Relaxed structures from a DFT study of CH3CH(CH3)CHC(CH3)CH3 adsorbed on Ru(10-11)

They can include metastable forms and reference structures, such as a clean host or a free molecule. Learned potentials proposed many of the starting structures, and made any amorphous part.

A slab (C7H14Ru56), relaxed in rev-vdW-DF2 with the first 28 atoms held:
77
Lattice="9.7555 0 0 -4.8777 9.4871 0 0 0 25" pbc="T T F"
Ru 3.493 0 6
Ru 8.371 1.355 6
Ru 3.493 2.711 6
Ru -1.385 4.066 6
Ru 3.493 5.421 6
Ru -1.385 6.777 6
Ru 3.493 8.132 6
Ru 0.866 0 6.343
Ru 5.743 1.355 6.343
Ru 0.866 2.711 6.343
Ru 5.744 4.066 6.343
Ru 0.866 5.421 6.343
Ru 5.744 6.777 6.343
Ru 0.866 8.132 6.343
Ru 7.241 0 8.058
Ru 2.363 1.355 8.058
Ru 7.241 2.711 8.058
Ru 2.363 4.066 8.058
Ru -2.515 5.421 8.058
Ru 2.363 6.777 8.058
Ru -2.515 8.132 8.058
Ru 4.614 0 8.401
Ru -0.264 1.355 8.401
Ru 4.614 2.711 8.401
Ru -0.264 4.066 8.401
Ru 4.614 5.421 8.401
Ru -0.264 6.777 8.401
Ru 4.614 8.132 8.401
Ru 1.228 8.137 10.138
Ru 1.223 0.002 10.16
Ru 6.096 1.359 10.159
Ru 1.216 2.718 10.154
Ru 6.098 4.078 10.155
Ru 1.223 5.433 10.154
Ru 6.113 6.786 10.178
Ru 8.361 0.005 10.483
Ru 3.463 1.356 10.498
Ru 8.346 2.72 10.488
Ru 3.471 4.061 10.482
Ru -1.414 5.431 10.492
Ru 3.494 6.78 10.481
Ru -1.401 8.147 10.471
Ru 5.03 0.01 12.139
Ru 0.125 1.375 12.141
Ru 5.005 2.71 12.148
Ru 0.119 4.079 12.142
Ru 5.003 5.408 12.135
Ru 0.14 6.772 12.129
Ru 4.984 8.14 12.161
Ru 7.228 1.366 12.432
Ru 2.337 2.732 12.427
Ru 7.213 4.05 12.43
Ru 2.349 5.42 12.422
Ru 2.338 8.133 12.404
Ru 2.364 0.043 12.457
Ru -2.493 6.783 12.582
H 4.871 8.308 14.226
C -2.149 8.086 14.348
H -0.2 8.967 14.334
H -2.729 9.085 14.339
C -3.107 7.029 14.647
H 0.152 6.446 14.717
H 4.504 6.626 14.795
C 5.217 7.458 14.887
C -0.824 8.384 15.063
H -1.785 5.372 15.227
H 6.229 5.044 15.356
C -2.752 5.816 15.49
C 0.038 7.207 15.51
H 1.047 7.572 15.755
H 3.279 0.765 15.905
H 5.109 7.894 15.903
C -1.094 9.333 16.24
H -0.37 6.714 16.405
H -2.731 6.082 16.566
H 4.729 0.133 16.725
H -1.73 8.843 16.996

A slab (C7H14Ru56), relaxed in rev-vdW-DF2 with the first 28 atoms held:
77
Lattice="9.7555 0 0 -4.8777 9.4871 0 0 0 25" pbc="T T F"
Ru 3.493 0 6
Ru 8.371 1.355 6
Ru 3.493 2.711 6
Ru -1.385 4.066 6
Ru 3.493 5.421 6
Ru -1.385 6.777 6
Ru 3.493 8.132 6
Ru 0.866 0 6.343
Ru 5.743 1.355 6.343
Ru 0.866 2.711 6.343
Ru 5.744 4.066 6.343
Ru 0.866 5.421 6.343
Ru 5.744 6.777 6.343
Ru 0.866 8.132 6.343
Ru 7.241 0 8.058
Ru 2.363 1.355 8.058
Ru 7.241 2.711 8.058
Ru 2.363 4.066 8.058
Ru -2.515 5.421 8.058
Ru 2.363 6.777 8.058
Ru -2.515 8.132 8.058
Ru 4.614 0 8.401
Ru -0.264 1.355 8.401
Ru 4.614 2.711 8.401
Ru -0.264 4.066 8.401
Ru 4.614 5.421 8.401
Ru -0.264 6.777 8.401
Ru 4.614 8.132 8.401
Ru 6.105 1.368 10.133
Ru 6.109 4.063 10.146
Ru 1.223 0.017 10.161
Ru 1.23 2.703 10.167
Ru 1.218 5.425 10.159
Ru 6.095 6.787 10.151
Ru 1.231 8.149 10.158
Ru 8.339 0.028 10.507
Ru 3.496 1.355 10.484
Ru -1.393 2.727 10.472
Ru 3.473 4.076 10.482
Ru -1.401 5.43 10.484
Ru 3.466 6.787 10.486
Ru -1.4 8.133 10.48
Ru 4.997 0.006 12.139
Ru 5.038 2.695 12.141
Ru 0.154 4.081 12.137
Ru 5.012 5.427 12.141
Ru 0.128 6.778 12.142
Ru 5.031 8.123 12.122
Ru 0.139 1.361 12.188
Ru 2.372 0 12.433
Ru 2.396 2.717 12.432
Ru 7.212 4.097 12.424
Ru 2.358 5.417 12.425
Ru -2.528 6.784 12.421
Ru 2.355 8.112 12.448
Ru 7.254 1.357 12.602
H -0.22 1.04 14.22
C 8.574 1.636 14.332
H -0.128 3.495 14.307
H 2.125 8.071 14.499
H 7.063 4.052 14.574
H 3.921 8.484 14.571
C 7.475 0.748 14.675
C 2.914 8.776 14.916
C -0.809 2.953 15.019
H 5.884 2.168 15.21
H 5.476 0.458 15.406
C -1.922 3.931 15.377
C 6.288 1.196 15.51
H -1.5 4.928 15.568
H 0.933 2.041 15.98
H 2.859 8.531 15.996
C 0.052 2.642 16.253
H 7.269 3.615 16.267
H 6.566 1.241 16.582
H 0.406 3.572 16.722
H -0.532 2.08 17

A slab (C7H14Ru56), relaxed in rev-vdW-DF2 with the first 28 atoms held:
77
Lattice="9.7555 0 0 -4.8777 9.4871 0 0 0 25" pbc="T T F"
Ru 3.493 0 6
Ru 8.371 1.355 6
Ru 3.493 2.711 6
Ru -1.385 4.066 6
Ru 3.493 5.421 6
Ru -1.385 6.777 6
Ru 3.493 8.132 6
Ru 0.866 0 6.343
Ru 5.743 1.355 6.343
Ru 0.866 2.711 6.343
Ru 5.744 4.066 6.343
Ru 0.866 5.421 6.343
Ru 5.744 6.777 6.343
Ru 0.866 8.132 6.343
Ru 7.241 0 8.058
Ru 2.363 1.355 8.058
Ru 7.241 2.711 8.058
Ru 2.363 4.066 8.058
Ru -2.515 5.421 8.058
Ru 2.363 6.777 8.058
Ru -2.515 8.132 8.058
Ru 4.614 0 8.401
Ru -0.264 1.355 8.401
Ru 4.614 2.711 8.401
Ru -0.264 4.066 8.401
Ru 4.614 5.421 8.401
Ru -0.264 6.777 8.401
Ru 4.614 8.132 8.401
Ru 6.113 6.78 10.148
Ru 1.227 0.01 10.15
Ru 6.096 1.362 10.15
Ru 1.224 2.723 10.155
Ru 6.1 4.084 10.155
Ru 1.223 5.43 10.154
Ru 1.238 8.128 10.16
Ru 8.345 0.005 10.488
Ru 3.474 1.372 10.487
Ru 8.351 2.71 10.478
Ru 3.462 4.091 10.511
Ru -1.38 5.423 10.482
Ru 3.477 6.787 10.48
Ru -1.394 8.142 10.478
Ru 5.009 0.01 12.143
Ru 0.13 1.347 12.139
Ru 5.011 2.717 12.143
Ru 0.137 4.061 12.143
Ru 0.146 6.771 12.139
Ru 5.044 8.141 12.12
Ru 5.015 5.444 12.155
Ru 2.354 0.008 12.426
Ru 7.216 1.371 12.42
Ru 2.359 2.674 12.43
Ru 7.216 4.072 12.409
Ru -2.508 6.787 12.42
Ru 2.373 8.153 12.456
Ru 2.374 5.388 12.642
H -0.597 3.809 14.176
H 3.274 8.115 14.317
H 5.125 6.22 14.644
C 2.952 5.977 14.701
C 1.925 4.984 14.779
H 4.574 4.538 14.93
H 0.081 6.112 14.918
H 1.572 7.684 14.88
H 2.298 3.974 15.019
C 2.638 7.431 14.967
C 4.351 5.596 15.133
C -0.37 4.041 15.249
C 0.559 5.236 15.403
H 0.073 3.124 15.67
H -1.346 4.218 15.726
H 2.97 7.748 15.976
H 4.458 5.764 16.225
C 0.731 5.535 16.905
H 1.356 6.421 17.079
H 1.205 4.68 17.413
H -0.248 5.71 17.378

A slab (C7H14Ru56), relaxed in rev-vdW-DF2 with the first 28 atoms held:
77
Lattice="9.7555 0 0 -4.8777 9.4871 0 0 0 25" pbc="T T F"
Ru 3.493 0 6
Ru 8.371 1.355 6
Ru 3.493 2.711 6
Ru -1.385 4.066 6
Ru 3.493 5.421 6
Ru -1.385 6.777 6
Ru 3.493 8.132 6
Ru 0.866 0 6.343
Ru 5.743 1.355 6.343
Ru 0.866 2.711 6.343
Ru 5.744 4.066 6.343
Ru 0.866 5.421 6.343
Ru 5.744 6.777 6.343
Ru 0.866 8.132 6.343
Ru 7.241 0 8.058
Ru 2.363 1.355 8.058
Ru 7.241 2.711 8.058
Ru 2.363 4.066 8.058
Ru -2.515 5.421 8.058
Ru 2.363 6.777 8.058
Ru -2.515 8.132 8.058
Ru 4.614 0 8.401
Ru -0.264 1.355 8.401
Ru 4.614 2.711 8.401
Ru -0.264 4.066 8.401
Ru 4.614 5.421 8.401
Ru -0.264 6.777 8.401
Ru 4.614 8.132 8.401
Ru 1.227 0.011 10.159
Ru 6.101 1.372 10.157
Ru 1.231 2.72 10.151
Ru 6.113 4.07 10.15
Ru 1.232 5.421 10.15
Ru 6.098 6.783 10.154
Ru 1.22 8.14 10.153
Ru 8.357 0.001 10.482
Ru 3.46 1.376 10.505
Ru -1.379 2.715 10.483
Ru 3.481 4.083 10.473
Ru -1.396 5.435 10.481
Ru 3.469 6.782 10.493
Ru -1.409 8.145 10.491
Ru 5.024 0.011 12.136
Ru 0.121 1.355 12.134
Ru 5.022 2.723 12.143
Ru 0.143 4.064 12.136
Ru 5.034 5.427 12.141
Ru 0.139 6.787 12.148
Ru 5.002 8.127 12.14
Ru 7.226 1.364 12.426
Ru 7.248 4.071 12.422
Ru 2.35 5.431 12.44
Ru -2.517 6.772 12.423
Ru 2.344 8.146 12.426
Ru -2.518 9.459 12.451
Ru 2.389 2.688 12.608
H 4.932 5.103 14.429
H 2.301 5.313 14.472
H -2.938 9.471 14.486
H -0.055 1.626 14.738
C 2.037 2.186 14.723
C 3.026 3.219 14.679
H 4.056 2.847 14.796
H 3.603 0.66 14.866
H 0.2 3.379 14.869
C 2.525 0.787 15.037
C 0.607 2.403 15.17
C 2.911 4.659 15.179
C 4.301 5.276 15.328
H 4.248 6.361 15.495
H 2.312 0.521 16.092
H 4.834 4.809 16.175
H 0.529 2.309 16.272
H 1.096 4.587 16.436
C 2.167 4.802 16.519
H 2.276 5.83 16.894
H 2.604 4.117 17.263

A slab (C7H14Ru56), relaxed in rev-vdW-DF2 with the first 28 atoms held:
77
Lattice="9.7555 0 0 -4.8777 9.4871 0 0 0 25" pbc="T T F"
Ru 3.493 0 6
Ru 8.371 1.355 6
Ru 3.493 2.711 6
Ru -1.385 4.066 6
Ru 3.493 5.421 6
Ru -1.385 6.777 6
Ru 3.493 8.132 6
Ru 0.866 0 6.343
Ru 5.743 1.355 6.343
Ru 0.866 2.711 6.343
Ru 5.744 4.066 6.343
Ru 0.866 5.421 6.343
Ru 5.744 6.777 6.343
Ru 0.866 8.132 6.343
Ru 7.241 0 8.058
Ru 2.363 1.355 8.058
Ru 7.241 2.711 8.058
Ru 2.363 4.066 8.058
Ru -2.515 5.421 8.058
Ru 2.363 6.777 8.058
Ru -2.515 8.132 8.058
Ru 4.614 0 8.401
Ru -0.264 1.355 8.401
Ru 4.614 2.711 8.401
Ru -0.264 4.066 8.401
Ru 4.614 5.421 8.401
Ru -0.264 6.777 8.401
Ru 4.614 8.132 8.401
Ru 6.107 6.784 10.15
Ru 1.226 0.005 10.161
Ru 6.097 1.363 10.153
Ru 1.221 2.722 10.154
Ru 6.11 4.082 10.152
Ru 1.234 5.433 10.152
Ru 1.223 8.132 10.156
Ru 8.357 0.013 10.481
Ru 3.467 1.353 10.491
Ru 8.349 2.716 10.491
Ru 3.482 4.068 10.481
Ru -1.396 5.417 10.476
Ru 3.499 6.784 10.482
Ru -1.418 8.123 10.507
Ru 5.028 0 12.136
Ru 0.126 1.373 12.141
Ru 5.015 2.714 12.142
Ru 0.152 4.07 12.143
Ru 5.024 5.436 12.138
Ru 0.144 6.776 12.144
Ru 4.994 8.146 12.133
Ru 7.223 1.358 12.428
Ru 2.362 2.732 12.421
Ru 7.225 4.066 12.44
Ru 2.375 5.434 12.422
Ru 2.348 8.138 12.425
Ru 2.361 0.043 12.452
Ru -2.488 6.82 12.602
H 0.085 4.444 14.352
H 1.911 0.048 14.466
H 7.207 4.239 14.505
C -1.815 6.323 14.67
C -2.827 7.336 14.716
H 4.823 7.838 14.745
H -0.792 6.716 14.786
H -1.289 8.891 14.847
H 5.127 6.096 14.9
C -2.365 8.745 15.018
C -1.906 4.887 15.183
C 5.51 7.088 15.182
C -0.514 4.268 15.276
H -0.558 3.183 15.445
H 0.059 4.737 16.095
H -2.581 9.017 16.071
H 5.441 7.197 16.283
H 6.104 4.991 16.534
C 7.174 4.763 16.562
H 7.292 3.737 16.941
H -2.098 5.449 17.276
